Relaxed crystal structures

NbSi2 (Fddd), relaxed in r2SCAN:
{"group": "Fddd", "origin": 1, "cell": {"a": 8.349, "b": 4.803, "c": 17.437}, "sites": [["Nb", "16g", 0, 0, 0.1879], ["Si", "32h", 0.3261, 0.9865, 0.1874]]}

NbSi2 (Ccce), relaxed in PBEsol:
{"group": "Ccce", "origin": 1, "cell": {"a": 8.252, "b": 4.784, "c": 13.117}, "sites": [["Nb", "4a", 0, 0, 0], ["Nb", "8h", 0.25, 0.25, 0.167], ["Si", "8e", 0.3408, 0, 0], ["Si", "16i", 0.5805, 0.2359, 0.1664]]}

NbSi2 (C222), relaxed in r2SCAN:
{"group": "C222", "cell": {"a": 8.29, "b": 4.78, "c": 13.242}, "sites": [["Nb", "2a", 0, 0, 0], ["Nb", "2d", 0, 0, 0.5], ["Nb", "4j", 0, 0.5, 0.1733], ["Nb", "4k", 0.25, 0.25, 0.6636], ["Si", "4e", 0.3314, 0, 0], ["Si", "4f", 0.3449, 0, 0.5], ["Si", "8l", 0.3304, 0.4845, 0.1677], ["Si", "8l", 0.5939, 0.2552, 0.6657]]}
